Relaxed structures: P-3m1 MgCl2(0001) on Pa-3 MgSe2(110)

10 cells of MgCl2(0001) on 2 of MgSe2(110), with [1-100] along [001]; the film is strained by +2.9% and +0.8% in the plane and −1.0% along its normal. The learned potential PET-MAD placed the film on the substrate, for up to three pairs of terminations. DFT then relaxed up to 6 Å on each side of the interface, with the rest of the substrate held and the rest of the film rigid, and the same atoms of each slab alone.

The interface (80 Cl, 72 Mg and 64 Se atoms), relaxed in r2SCAN+rVV10:
216
Lattice="6.4411 0 0 0 18.2182 0 0 0 53.76" pbc="T T F"
Se 5.458 2.262 6.561
Se 5.458 11.371 6.561
Se 5.722 5.902 7.499
Se 5.722 15.011 7.499
Se 0.795 7.771 7.564
Se 0.795 16.88 7.564
Mg 3.246 2.304 7.905
Mg 3.246 11.413 7.905
Mg 3.304 6.923 7.982
Mg 3.304 16.032 7.982
Se 0.571 2.331 8.385
Se 0.571 11.44 8.385
Se 3.967 0.098 8.972
Se 3.967 9.207 8.972
Mg 6.397 4.597 9.769
Mg 0.112 9.101 9.815
Mg 6.397 13.706 9.769
Mg 0.112 18.209 9.815
Se 2.466 5.49 9.938
Se 2.466 14.599 9.938
Se 3.917 3.616 10.012
Se 3.917 12.725 10.012
Se 2.553 -0.001 10.911
Se 2.553 9.108 10.911
Se 5.768 6.844 11.176
Se 5.768 15.953 11.176
Se 5.755 1.307 12.169
Mg 3.22 2.277 12.169
Se 0.686 3.248 12.169
Mg 3.22 6.832 12.169
Se 5.755 10.416 12.169
Mg 3.22 11.386 12.169
Se 0.686 12.357 12.169
Mg 3.22 15.941 12.169
Se 0.686 6.832 13.139
Se 0.686 15.941 13.139
Se 3.907 4.554 13.476
Se 3.907 13.664 13.476
Mg 0 0 14.446
Se 2.534 0.97 14.446
Mg 0 4.554 14.446
Se 3.907 8.139 14.446
Mg 0 9.109 14.446
Se 2.534 10.079 14.446
Mg 0 13.664 14.446
Se 3.907 17.248 14.446
Se 2.534 4.554 15.417
Se 2.534 13.664 15.417
Se 5.755 2.277 15.753
Se 5.755 11.386 15.753
Mg 3.22 2.277 16.724
Se 5.755 5.862 16.724
Mg 3.22 6.832 16.724
Se 0.686 7.802 16.724
Mg 3.22 11.386 16.724
Se 5.755 14.97 16.724
Mg 3.22 15.941 16.724
Se 0.686 16.911 16.724
Se 0.686 2.277 17.694
Se 0.686 11.386 17.694
Se 3.907 0 18.031
Se 3.907 9.109 18.031
Mg 6.431 4.564 18.931
Mg 6.426 13.675 18.948
Mg 0.019 0.003 18.974
Se 3.9 3.568 19.026
Se 2.562 5.532 19.047
Mg 0.014 9.106 18.974
Se 3.888 12.669 19.044
Se 2.551 14.633 19.041
Se 2.546 9.091 19.988
Se 2.553 18.204 19.986
Se 5.796 15.957 20.239
Se 5.771 6.832 20.28
Se 0.712 3.224 21.101
Se 5.737 1.329 21.241
Se 5.688 10.431 21.232
Se 0.665 12.329 21.174
Mg 3.365 15.956 21.349
Mg 3.197 2.218 21.399
Mg 3.325 6.848 21.375
Mg 3.15 11.329 21.413
Se 0.728 6.762 22.214
Se 0.751 15.85 22.184
Se 3.825 4.491 22.733
Se 3.82 13.597 22.741
Mg 0.029 4.498 23.228
Mg 0.036 9.024 23.235
Mg 0.163 18.143 23.215
Mg 0.002 13.668 23.277
Se 4.089 17.287 23.572
Se 2.574 0.943 23.711
Se 3.959 8.158 23.653
Se 2.463 10.042 23.713
Se 2.248 4.32 24.524
Se 2.257 13.86 24.53
Cl 0.709 0.045 27.156
Cl 3.953 1.895 27.192
Cl 0.682 3.709 27.214
Cl 4.005 5.554 27.241
Cl 0.75 7.363 27.174
Cl 3.989 9.188 27.245
Cl 0.736 10.995 27.218
Cl 0.684 14.623 27.234
Cl 3.939 16.426 27.226
Cl 4.004 12.783 27.285
Mg 5.006 0.056 28.521
Mg 1.802 1.873 28.505
Mg 1.825 5.544 28.526
Mg 1.836 9.172 28.544
Mg 1.8 16.456 28.538
Mg 5.008 3.708 28.585
Mg 5.052 7.358 28.573
Mg 5.05 10.984 28.622
Mg 1.82 12.797 28.567
Mg 5.009 14.629 28.616
Cl 2.859 0.068 29.876
Cl 6.105 1.865 29.879
Cl 2.858 3.7 29.883
Cl 6.136 5.532 29.91
Cl 2.885 7.348 29.904
Cl 6.142 9.156 29.924
Cl 2.879 10.981 29.935
Cl 2.854 14.636 29.922
Cl 6.102 16.477 29.901
Cl 6.133 12.812 29.952
Cl 0.757 0.053 32.983
Cl 3.977 1.875 32.983
Cl 0.757 3.697 32.983
Cl 3.977 5.519 32.983
Cl 0.757 7.341 32.983
Cl 3.977 9.163 32.983
Cl 0.757 10.984 32.983
Cl 3.977 12.806 32.983
Cl 0.757 14.628 32.983
Cl 3.977 16.45 32.983
Mg 5.052 0.054 34.325
Mg 1.831 1.876 34.325
Mg 5.052 3.697 34.325
Mg 1.831 5.519 34.325
Mg 5.052 7.341 34.325
Mg 1.831 9.163 34.325
Mg 5.052 10.985 34.325
Mg 1.831 12.806 34.325
Mg 5.052 14.628 34.325
Mg 1.831 16.45 34.325
Cl 2.905 0.053 35.667
Cl 6.125 1.875 35.667
Cl 2.905 3.697 35.667
Cl 6.125 5.519 35.667
Cl 2.905 7.34 35.667
Cl 6.125 9.162 35.667
Cl 2.905 10.984 35.667
Cl 6.125 12.806 35.667
Cl 2.905 14.628 35.667
Cl 6.125 16.45 35.667
Cl 0.757 0.053 38.767
Cl 3.977 1.875 38.767
Cl 0.757 3.697 38.767
Cl 3.977 5.519 38.767
Cl 0.757 7.341 38.767
Cl 3.977 9.163 38.767
Cl 0.757 10.984 38.767
Cl 3.977 12.806 38.767
Cl 0.757 14.628 38.767
Cl 3.977 16.45 38.767
Mg 5.052 0.054 40.108
Mg 1.831 1.876 40.108
Mg 5.052 3.697 40.108
Mg 1.831 5.519 40.108
Mg 5.052 7.341 40.108
Mg 1.831 9.163 40.108
Mg 5.052 10.985 40.108
Mg 1.831 12.806 40.108
Mg 5.052 14.628 40.108
Mg 1.831 16.45 40.108
Cl 2.905 0.053 41.45
Cl 6.125 1.875 41.45
Cl 2.905 3.697 41.45
Cl 6.125 5.519 41.45
Cl 2.905 7.34 41.45
Cl 6.125 9.162 41.45
Cl 2.905 10.984 41.45
Cl 6.125 12.806 41.45
Cl 2.905 14.628 41.45
Cl 6.125 16.45 41.45
Cl 0.774 0.052 44.535
Cl 3.994 1.873 44.535
Cl 0.774 3.695 44.535
Cl 3.994 5.517 44.535
Cl 0.774 7.339 44.535
Cl 3.994 9.161 44.535
Cl 0.774 10.982 44.535
Cl 3.994 12.804 44.535
Cl 0.774 14.626 44.535
Cl 3.994 16.448 44.535
Mg 5.068 0.052 45.875
Mg 1.847 1.874 45.875
Mg 5.068 3.696 45.875
Mg 1.847 5.518 45.875
Mg 5.068 7.34 45.875
Mg 1.847 9.161 45.875
Mg 5.068 10.983 45.875
Mg 1.847 12.805 45.875
Mg 5.068 14.627 45.875
Mg 1.847 16.449 45.875
Cl 2.923 0.053 47.228
Cl 6.144 1.875 47.228
Cl 2.923 3.696 47.228
Cl 6.144 5.518 47.228
Cl 2.923 7.34 47.228
Cl 6.144 9.162 47.228
Cl 2.923 10.984 47.228
Cl 6.144 12.806 47.228
Cl 2.923 14.627 47.228
Cl 6.144 16.449 47.228

The strained slab of P-3m1 MgCl2(0001) alone (80 Cl and 40 Mg atoms), relaxed in r2SCAN+rVV10:
120
Lattice="6.4411 0 0 0 18.2182 0 0 0 33.6" pbc="T T F"
Cl 0.703 0.047 6.796
Cl 3.926 1.868 6.796
Cl 0.705 3.691 6.795
Cl 3.925 5.511 6.795
Cl 0.704 7.335 6.796
Cl 3.924 9.156 6.797
Cl 0.704 10.979 6.794
Cl 3.924 12.8 6.796
Cl 0.703 14.622 6.795
Cl 3.924 16.443 6.796
Mg 4.997 0.048 8.147
Mg 1.777 1.871 8.145
Mg 4.998 3.693 8.146
Mg 1.777 5.515 8.146
Mg 4.997 7.335 8.146
Mg 1.776 9.159 8.145
Mg 4.998 10.98 8.146
Mg 1.776 12.802 8.146
Mg 4.997 14.623 8.147
Mg 1.776 16.445 8.146
Cl 2.853 0.048 9.485
Cl 6.075 1.869 9.486
Cl 2.854 3.692 9.486
Cl 6.075 5.513 9.487
Cl 2.853 7.337 9.486
Cl 6.074 9.158 9.486
Cl 2.854 10.98 9.485
Cl 6.074 12.801 9.488
Cl 2.853 14.623 9.487
Cl 6.074 16.444 9.487
Cl 0.74 0.044 12.561
Cl 3.96 1.866 12.561
Cl 0.74 3.688 12.561
Cl 3.96 5.51 12.561
Cl 0.74 7.332 12.561
Cl 3.96 9.153 12.561
Cl 0.74 10.975 12.561
Cl 3.96 12.797 12.561
Cl 0.74 14.619 12.561
Cl 3.96 16.441 12.561
Mg 5.035 0.045 13.902
Mg 1.814 1.867 13.902
Mg 5.035 3.688 13.902
Mg 1.814 5.51 13.902
Mg 5.035 7.332 13.902
Mg 1.814 9.154 13.902
Mg 5.035 10.976 13.902
Mg 1.814 12.797 13.902
Mg 5.035 14.619 13.902
Mg 1.814 16.441 13.902
Cl 2.888 0.044 15.244
Cl 6.108 1.866 15.244
Cl 2.888 3.688 15.244
Cl 6.108 5.51 15.244
Cl 2.888 7.331 15.244
Cl 6.108 9.153 15.244
Cl 2.888 10.975 15.244
Cl 6.108 12.797 15.244
Cl 2.888 14.619 15.244
Cl 6.108 16.44 15.244
Cl 0.74 0.044 18.344
Cl 3.96 1.866 18.344
Cl 0.74 3.688 18.344
Cl 3.96 5.51 18.344
Cl 0.74 7.332 18.344
Cl 3.96 9.153 18.344
Cl 0.74 10.975 18.344
Cl 3.96 12.797 18.344
Cl 0.74 14.619 18.344
Cl 3.96 16.441 18.344
Mg 5.035 0.045 19.686
Mg 1.814 1.867 19.686
Mg 5.035 3.688 19.686
Mg 1.814 5.51 19.686
Mg 5.035 7.332 19.686
Mg 1.814 9.154 19.686
Mg 5.035 10.976 19.686
Mg 1.814 12.797 19.686
Mg 5.035 14.619 19.686
Mg 1.814 16.441 19.686
Cl 2.888 0.044 21.027
Cl 6.108 1.866 21.027
Cl 2.888 3.688 21.027
Cl 6.108 5.51 21.027
Cl 2.888 7.331 21.027
Cl 6.108 9.153 21.027
Cl 2.888 10.975 21.027
Cl 6.108 12.797 21.027
Cl 2.888 14.619 21.027
Cl 6.108 16.44 21.027
Cl 0.757 0.043 24.112
Cl 3.978 1.864 24.112
Cl 0.757 3.686 24.112
Cl 3.978 5.508 24.112
Cl 0.757 7.33 24.112
Cl 3.978 9.152 24.112
Cl 0.757 10.973 24.112
Cl 3.978 12.795 24.112
Cl 0.757 14.617 24.112
Cl 3.978 16.439 24.112
Mg 5.051 0.043 25.452
Mg 1.83 1.865 25.452
Mg 5.051 3.687 25.452
Mg 1.83 5.509 25.452
Mg 5.051 7.33 25.452
Mg 1.83 9.152 25.452
Mg 5.051 10.974 25.452
Mg 1.83 12.796 25.452
Mg 5.051 14.618 25.452
Mg 1.83 16.44 25.452
Cl 2.906 0.044 26.806
Cl 6.127 1.866 26.806
Cl 2.906 3.687 26.806
Cl 6.127 5.509 26.806
Cl 2.906 7.331 26.806
Cl 6.127 9.153 26.806
Cl 2.906 10.975 26.806
Cl 6.127 12.796 26.806
Cl 2.906 14.618 26.806
Cl 6.127 16.44 26.806
